Relaxed crystal structures

BaSrPbTiO6 (I-4), relaxed in r2SCAN:
{"group": "I-4", "cell": {"a": 5.76, "c": 8.27}, "sites": [["Ti", "2a", 0, 0, 0], ["Pb", "2b", 0, 0, 0.5], ["Ba", "2c", 0, 0.5, 0.25], ["Sr", "2d", 0, 0.5, 0.75], ["O", "4e", 0, 0, 0.2383], ["O", "8g", 0.2762, 0.2001, 0.0099]]}

Ba4PbTi2SnO12 (P4/mmm), relaxed in r2SCAN:
{"group": "P4/mmm", "cell": {"a": 5.795, "c": 8.2}, "sites": [["Pb", "1a", 0, 0, 0], ["Ti", "1c", 0.5, 0.5, 0], ["Ti", "1b", 0, 0, 0.5], ["Sn", "1d", 0.5, 0.5, 0.5], ["Ba", "4i", 0, 0.5, 0.2528], ["O", "4j", 0.262, 0.262, 0], ["O", "4k", 0.2446, 0.2446, 0.5], ["O", "2g", 0, 0, 0.2634], ["O", "2h", 0.5, 0.5, 0.246]]}

Ba3SrPb2Ti2O12 (R-3), relaxed in r2SCAN:
{"group": "R-3", "cell": {"a": 11.649, "c": 14.238}, "sites": [["Ti", "3a", 0, 0, 0], ["Ti", "9e", 0.5, 0, 0], ["Pb", "3b", 0, 0, 0.5], ["Pb", "9d", 0.5, 0, 0.5], ["Sr", "6c", 0, 0, 0.2496], ["Ba", "18f", 0.5004, 0, 0.25], ["O", "18f", 0.1576, 0.0881, 0.0808], ["O", "18f", 0.6589, 0.0933, 0.0798], ["O", "18f", 0.1599, 0.5897, 0.0784], ["O", "18f", 0.6589, 0.589, 0.0792]]}

NaBaTiSbO6 (P4/nmm), relaxed in r2SCAN:
{"group": "P4/nmm", "origin": 2, "cell": {"a": 5.567, "c": 8.071}, "sites": [["Na", "2a", 0.75, 0.25, 0], ["Ba", "2b", 0.75, 0.25, 0.5], ["Ti", "2c", 0.25, 0.25, 0.2244], ["Sb", "2c", 0.25, 0.25, 0.7555], ["O", "2c", 0.25, 0.25, -0.001], ["O", "2c", 0.25, 0.25, 0.5093], ["O", "8j", 0.0023, 0.0023, 0.2446]]}

Ba2TiSnO6 (Amm2), relaxed in r2SCAN:
{"group": "Amm2", "cell": {"a": 8.069, "b": 5.798, "c": 5.823}, "sites": [["Ti", "2a", 0, 0, 0.02], ["Sn", "2b", 0.5, 0, -0.0092], ["Ba", "4c", 0.2449, 0, 0.4971], ["O", "4c", 0.2419, 0, -0.0165], ["O", "4d", 0, 0.241, 0.2276], ["O", "4e", 0.5, 0.2494, 0.2406]]}

Ba7SrPb4Ti4O24 (P-43m), relaxed in r2SCAN:
{"group": "P-43m", "cell": {"a": 8.251}, "sites": [["Sr", "1a", 0, 0, 0], ["Ba", "1b", 0.5, 0.5, 0.5], ["Ba", "3c", 0, 0.5, 0.5], ["Ba", "3d", 0.5, 0, 0], ["Ti", "4e", 0.248, 0.248, 0.248], ["Pb", "4e", 0.75, 0.75, 0.75], ["O", "12i", 0.2471, 0.2471, 0.0111], ["O", "12i", 0.2491, 0.2491, 0.488]]}

Ba7SrPb4Ti4O24 (R-3m), relaxed in r2SCAN:
{"group": "R-3m", "cell": {"a": 5.823, "c": 57.442}, "sites": [["Ba", "3a", 0, 0, 0], ["Ba", "6c", 0, 0, 0.1264], ["Ba", "6c", 0, 0, 0.2499], ["Ba", "6c", 0, 0, 0.374], ["Sr", "3b", 0, 0, 0.5], ["Pb", "6c", 0, 0, 0.061], ["Pb", "6c", 0, 0, 0.4396], ["Ti", "6c", 0, 0, 0.1858], ["Ti", "6c", 0, 0, 0.3138], ["O", "9d", 0.5, 0, 0.5], ["O", "9e", 0.5, 0, 0], ["O", "18h", 0.1579, 0.8421, 0.7062], ["O", "18h", 0.1599, 0.8401, 0.2053], ["O", "18h", 0.1665, 0.8335, 0.5831]]}

Ba7SrPb4Ti4O24 (Pmm2), relaxed in r2SCAN:
{"group": "Pmm2", "cell": {"a": 16.297, "b": 5.931, "c": 5.999}, "sites": [["Sr", "1b", 0, 0.5, 0.0346], ["Ba", "1a", 0, 0, 0.5144], ["O", "1a", 0, 0, 0.991], ["O", "1b", 0, 0.5, 0.4593], ["Ti", "2e", 0.1168, 0, 0.0322], ["Ti", "2f", 0.1151, 0.5, 0.5443], ["O", "4i", 0.12, 0.2362, 0.2299], ["O", "4i", 0.1108, 0.2662, 0.7399], ["Ba", "2f", 0.2358, 0.5, 0.0113], ["Ba", "2e", 0.2368, 0, 0.505], ["O", "2e", 0.2333, 0, 0.9566], ["O", "2f", 0.233, 0.5, 0.5131], ["Pb", "2e", 0.3671, 0, -0.0013], ["Pb", "2f", 0.3674, 0.5, 0.4969], ["O", "4i", 0.3533, 0.2486, 0.2486], ["O", "4i", 0.3818, 0.25, 0.7472], ["Ba", "1d", 0.5, 0.5, -0.0062], ["Ba", "1c", 0.5, 0, 0.5], ["O", "1c", 0.5, 0, 0.0478], ["O", "1d", 0.5, 0.5, 0.4449]]}
